Relaxed structures: Im-3m Cr(100) on I4/mmm MoSi2(001)

5 cells of Cr(100) on 4 of MoSi2(001), with [02-1] along [100]; the film is strained by −3.1% and −3.1% in the plane and +3.4% along its normal. The learned potential PET-MAD placed the film on the substrate, for up to three pairs of terminations. DFT then relaxed up to 6 Å on each side of the interface, with the rest of the substrate held and the rest of the film rigid, and the same atoms of each slab alone.

The interface (Cr40Mo12Si24), relaxed in r2SCAN+rVV10:
76
Lattice="6.3958 0 0 0 6.3958 0 0 0 35.84" pbc="T T F"
Si 1.601 1.596 6.622
Si 4.799 1.596 6.622
Si 1.601 4.794 6.622
Si 4.799 4.794 6.622
Mo 0 3.196 7.862
Mo 3.198 3.196 7.862
Mo 0 6.394 7.862
Mo 3.198 6.394 7.862
Si 1.599 1.598 9.118
Si 4.797 1.598 9.118
Si 1.599 4.795 9.118
Si 4.797 4.795 9.118
Si 0 0 10.421
Si 3.198 0 10.421
Si 0 3.198 10.421
Si 3.198 3.198 10.421
Mo 1.599 1.599 11.693
Mo 4.797 1.599 11.693
Mo 1.599 4.797 11.693
Mo 4.797 4.797 11.693
Si 0 0 12.997
Si 3.198 0 13.026
Si 0 3.198 12.998
Si 3.198 3.198 12.997
Si 1.608 1.551 14.396
Si 4.749 1.589 14.396
Si 1.647 4.806 14.396
Si 4.787 4.845 14.396
Mo 0 0 15.53
Mo 0 3.198 15.516
Mo 3.198 3.198 15.53
Mo 3.198 0 15.908
Si 5.537 1.487 17.169
Si 1.711 2.338 17.168
Si 4.686 4.057 17.169
Si 0.861 4.908 17.167
Cr 1.262 0.522 18.504
Cr 3.721 1.936 18.504
Cr 2.676 4.459 18.504
Cr 5.136 5.873 18.504
Cr 0.001 3.198 18.628
Cr 3.199 0 19.974
Cr 5.747 1.283 19.979
Cr 1.916 2.549 19.979
Cr 4.482 3.847 19.979
Cr 0.65 5.112 19.979
Cr 1.281 0.635 21.454
Cr 3.834 1.917 21.454
Cr 0.001 3.198 21.479
Cr 2.564 4.478 21.454
Cr 5.117 5.76 21.454
Cr 3.199 0 22.949
Cr 5.756 1.279 22.943
Cr 1.919 2.557 22.943
Cr 4.479 3.838 22.943
Cr 0.641 5.116 22.943
Cr 1.28 0.639 24.417
Cr 3.839 1.918 24.417
Cr 0.001 3.198 24.417
Cr 2.559 4.477 24.417
Cr 5.118 5.756 24.417
Cr 3.199 0 25.942
Cr 5.757 1.279 25.942
Cr 1.92 2.558 25.942
Cr 4.478 3.837 25.942
Cr 0.641 5.116 25.942
Cr 1.28 0.639 27.467
Cr 3.839 1.918 27.467
Cr 0.001 3.198 27.467
Cr 2.559 4.477 27.467
Cr 5.118 5.756 27.467
Cr 3.199 0 28.992
Cr 5.757 1.279 28.992
Cr 1.92 2.558 28.992
Cr 4.478 3.837 28.992
Cr 0.641 5.116 28.992

The strained slab of Im-3m Cr(100) alone (Cr40), relaxed in r2SCAN+rVV10:
40
Lattice="6.3958 0 0 0 6.3958 0 0 0 24" pbc="T T F"
Cr 1.28 0.639 6.739
Cr 3.838 1.918 6.739
Cr 0.001 3.198 6.739
Cr 2.559 4.477 6.739
Cr 5.117 5.756 6.739
Cr 3.199 0 8.245
Cr 5.757 1.279 8.245
Cr 1.919 2.558 8.245
Cr 4.478 3.837 8.245
Cr 0.64 5.116 8.245
Cr 1.28 0.639 9.762
Cr 3.838 1.918 9.762
Cr 0.001 3.197 9.762
Cr 2.559 4.476 9.762
Cr 5.117 5.756 9.762
Cr 3.199 0 11.262
Cr 5.757 1.279 11.262
Cr 1.919 2.558 11.262
Cr 4.478 3.837 11.262
Cr 0.64 5.116 11.262
Cr 1.28 0.639 12.763
Cr 3.838 1.918 12.763
Cr 0.001 3.197 12.763
Cr 2.559 4.476 12.763
Cr 5.117 5.756 12.763
Cr 3.199 0 14.288
Cr 5.757 1.279 14.288
Cr 1.919 2.558 14.288
Cr 4.478 3.837 14.288
Cr 0.64 5.116 14.288
Cr 1.28 0.639 15.813
Cr 3.838 1.918 15.813
Cr 0.001 3.197 15.813
Cr 2.559 4.476 15.813
Cr 5.117 5.756 15.813
Cr 3.199 0 17.338
Cr 5.757 1.279 17.338
Cr 1.919 2.558 17.338
Cr 4.478 3.837 17.338
Cr 0.64 5.116 17.338
